Relaxed surfaces of SrZr4N5 (C2/m)

Miller indices refer to the conventional cell with roughly a = 11.1 Å, b = 3.3 Å, c = 8.2 Å, beta = 119.7°. A slab's termination, or an adsorbate's site, needn't be the most stable one. Unless it was free, the lattice is the bulk crystal's, which may come from another functional.

A (31-2) slab (25 N, 5 Sr and 20 Zr atoms), relaxed in r2SCAN:
50
Lattice="7.4131 0 0 -0.0104 7.4623 0 0 0 25.1309" pbc="T T F"
Sr 5.219 6.763 7.403
N 2.812 5.968 7.722
N 0.209 0.078 7.935
N 1.549 3.012 7.933
N 5.956 4.346 7.941
N 4.438 1.669 7.971
Zr 0.848 5.291 7.965
Zr 2.226 0.834 8.063
Zr 6.761 2.321 8.099
Zr 3.737 3.689 8.071
N 0.663 5.256 10.03
Zr 0.04 0.093 10.219
N 2.291 0.923 10.208
N 6.721 2.315 10.246
N 3.809 3.655 10.186
Zr 5.996 4.592 10.213
Zr 4.593 1.505 10.254
Zr 1.5 3.006 10.253
Sr 3.06 6.038 10.25
N 5.412 6.793 10.301
N 5.853 4.504 12.382
N 0.095 0.183 12.549
Zr 6.786 2.278 12.492
Zr 3.813 3.726 12.536
Zr 2.335 0.825 12.639
N 4.56 1.552 12.565
N 1.613 2.92 12.582
Sr 0.849 5.283 12.565
Zr 5.298 6.839 12.595
N 3.258 6.062 12.749
N 3.699 3.773 14.83
Zr 0.208 0.097 14.878
N 2.4 0.788 14.884
Zr 4.528 1.599 14.877
N 6.83 2.181 14.923
Zr 1.668 3.011 14.912
Sr 6.05 4.528 14.881
Zr 3.114 5.974 14.918
N 5.302 6.911 14.945
N 1.034 5.31 15.1
Zr 2.36 0.783 17.032
Zr 6.895 2.27 17.068
Zr 5.373 6.877 17.06
N 0.159 0.092 17.198
N 4.683 1.435 17.16
N 1.498 3.025 17.196
Zr 0.849 5.275 17.166
N 3.154 6.219 17.19
N 6.299 4.597 17.409
Sr 3.892 3.803 17.728

A (101) slab (25 N, 5 Sr and 20 Zr atoms), relaxed in r2SCAN:
50
Lattice="3.2858 0 0 0 16.73 0 0 0 25.0997" pbc="T T F"
Sr 1.643 1.709 7.507
N 0 3.717 7.848
N 0 13.292 7.83
N 0 6.809 7.867
N 0 10.067 7.922
N 0 16.424 7.909
Zr 1.643 5.172 8.008
Zr 1.643 8.424 7.967
Zr 1.643 11.677 8.033
Zr 1.643 15 8.062
N 1.643 1.734 10.116
Zr 0 3.333 10.111
N 1.643 5.051 10.141
N 1.643 8.382 10.066
Zr 0 0.105 10.2
Zr 0 6.741 10.193
Zr 0 10.016 10.228
N 1.643 11.511 10.165
N 1.643 15.289 10.166
Sr 0 13.397 10.352
N 0 3.341 12.305
Zr 1.643 5.041 12.392
N 0 0.047 12.55
Zr 1.643 1.644 12.468
N 0 6.462 12.525
Sr 1.643 8.412 12.55
N 0 10.363 12.574
Zr 1.643 15.181 12.632
Zr 1.643 11.783 12.708
N 0 13.483 12.794
Sr 0 3.428 14.747
N 1.643 1.535 14.934
N 1.643 5.314 14.935
Zr 0 6.808 14.872
Zr 0 10.083 14.906
Zr 0 16.719 14.9
N 1.643 8.442 15.034
N 1.643 11.774 14.959
Zr 0 13.492 14.989
N 1.643 15.091 14.983
Zr 1.643 1.825 17.037
Zr 1.643 5.147 17.067
Zr 1.643 8.401 17.132
Zr 1.643 11.652 17.091
N 0 0.401 17.191
N 0 6.757 17.178
N 0 10.016 17.233
N 0 3.533 17.269
N 0 13.108 17.252
Sr 1.643 15.116 17.593

A (001) slab (20 N, 4 Sr and 16 Zr atoms), relaxed in r2SCAN:
40
Lattice="5.7758 0 0 1.8693 6.3002 0 0 0 29.6559" pbc="T T F"
Sr 2.161 6.204 7.441
N 2.1 1.022 8.704
N 3.095 4.288 8.693
Zr 3.669 2.336 9.255
Zr 4.74 5.439 9.376
N 4.851 0.29 9.823
N 5.7 3.444 9.994
Zr 0.873 1.472 10.484
Zr 1.852 4.58 10.517
N 2.848 2.581 11.25
N 3.791 5.726 11.289
Zr 3.867 0.573 11.962
Zr 4.782 3.712 12.014
N 5.813 1.702 12.554
N 6.748 4.854 12.56
Zr 1.91 2.852 13.324
Zr 2.856 6.012 13.359
N 2.679 0.917 14.023
N 3.628 4.066 13.995
Sr 4.82 1.987 14.827
Sr 5.77 5.153 14.829
N 2.136 6.223 15.633
N 1.186 3.074 15.661
Zr 1.958 1.128 16.297
Zr 2.904 4.288 16.332
N 3.843 2.286 17.096
N 4.778 5.438 17.102
Zr 5.808 3.428 17.642
Zr 4.854 0.267 17.694
N 1.023 1.414 18.367
N 1.967 4.559 18.406
Zr 2.962 2.56 19.139
Zr 3.941 5.668 19.172
N 4.891 3.697 19.662
N 3.871 0.55 19.833
Zr 5.85 1.701 20.28
Zr 6.922 4.804 20.401
N 1.72 2.852 20.963
N 2.715 6.118 20.952
Sr 2.653 0.936 22.215

A (201) slab (40 N, 8 Sr and 32 Zr atoms), relaxed in r2SCAN:
80
Lattice="6.5717 0 0 1.6429 11.9555 0 0 0 28.6054" pbc="T T F"
N 6.571 3.402 7.969
Zr 1.573 2.063 8.22
Zr 4.996 2.064 8.22
N 3.286 0.48 8.474
N 6.571 0.501 8.455
Zr 3.301 10.919 8.93
Zr 6.557 10.921 8.929
Sr 3.285 7.511 8.992
Sr 6.571 7.508 9.009
N 4.928 9.452 9.047
N 1.643 9.452 9.059
N 1.654 5.686 9.847
N 4.917 5.686 9.85
Zr 6.572 4.263 9.891
Zr 3.284 4.353 10.125
N 1.643 2.547 10.237
N 4.928 2.546 10.237
Zr 3.284 0.939 10.746
Zr 6.571 0.893 10.751
N 3.288 11.239 11.061
N 6.569 11.239 11.06
Zr 1.645 9.589 11.322
Zr 4.928 9.601 11.332
N 3.285 8.03 11.662
N 6.573 8.027 11.652
Zr 1.629 6.403 11.991
Zr 4.943 6.404 11.991
N 3.286 4.935 12.256
N 6.571 4.971 12.301
Sr 1.624 3.074 12.664
Sr 4.947 3.075 12.664
N 3.284 1.19 13.061
N 6.574 1.182 13.082
Zr 3.286 11.707 13.278
Zr 6.572 11.713 13.274
N 1.641 10.011 13.512
N 4.93 10.009 13.517
Zr 3.285 8.389 13.979
Zr 6.571 8.387 13.978
N 1.639 6.82 14.303
N 4.933 6.819 14.302
Zr 3.286 5.25 14.626
Zr 6.572 5.252 14.628
N 1.642 3.631 15.089
N 4.93 3.629 15.094
Zr 3.286 1.932 15.328
Zr 6.571 1.927 15.331
N 1.645 0.493 15.545
N 4.927 0.502 15.523
Sr 1.625 10.564 15.941
Sr 4.948 10.565 15.942
N 3.286 8.704 16.349
N 6.572 8.668 16.304
Zr 1.629 7.235 16.614
Zr 4.943 7.236 16.614
N 3.287 5.609 16.944
N 6.57 5.613 16.953
Zr 1.644 4.038 17.274
Zr 4.927 4.05 17.283
N 3.284 2.4 17.544
N 6.574 2.4 17.546
Zr 1.645 0.745 17.86
Zr 4.929 0.791 17.854
N 1.644 11.093 18.369
N 4.929 11.093 18.368
Zr 3.288 9.286 18.481
Zr 6.572 9.376 18.714
N 1.655 7.953 18.755
N 4.918 7.954 18.758
N 4.929 4.187 19.547
N 1.644 4.187 19.558
Sr 3.287 6.128 19.614
Sr 6.572 6.131 19.597
Zr 3.27 2.72 19.675
Zr 6.587 2.719 19.676
N 1.642 1.204 20.132
N 4.93 1.183 20.151
Zr 4.998 11.576 20.385
Zr 8.148 11.575 20.385
N 6.572 10.237 20.636

A (201) slab (20 N, 4 Sr and 16 Zr atoms), relaxed in r2SCAN with the first 16 atoms held:
40
Lattice="3.2858 0 0 1.6429 11.9555 0 0 0 28.2657" pbc="T T F"
Zr 3.286 1.925 11.69
N 1.643 0.505 11.924
Sr 1.643 10.575 12.312
N 3.286 8.689 12.701
Zr 1.643 7.269 12.935
N 3.286 5.596 13.181
Zr 1.643 3.972 13.623
N 3.286 2.374 13.963
Zr 1.643 0.776 14.303
N 1.643 11.108 14.746
Zr 3.286 9.435 14.991
N 1.643 8.015 15.225
Sr 3.286 6.129 15.614
N 1.643 4.244 16.002
Zr 3.286 2.823 16.236
N 1.643 1.15 16.482
Zr 1.643 9.489 7.899
N 3.286 8.015 8.092
Zr 1.643 6.48 8.599
Sr 1.643 3.07 8.673
N 3.286 5.002 8.738
N 3.286 1.217 9.493
Zr 3.286 11.841 9.72
N 1.643 10.052 9.891
Zr 3.286 8.453 10.378
N 1.643 6.791 10.729
Zr 3.286 5.126 10.996
N 1.643 3.576 11.319
Zr 1.643 11.522 16.923
N 3.286 9.914 17.215
Zr 1.643 8.318 17.513
N 3.286 6.675 18.018
N 3.286 3.499 18.394
Zr 1.643 4.91 18.362
Sr 1.643 1.695 19.233
N 1.643 11.713 19.22
Zr 3.286 10.255 19.343
N 1.643 8.736 19.782
Zr 3.286 7.06 20.065
N 1.643 5.784 20.253
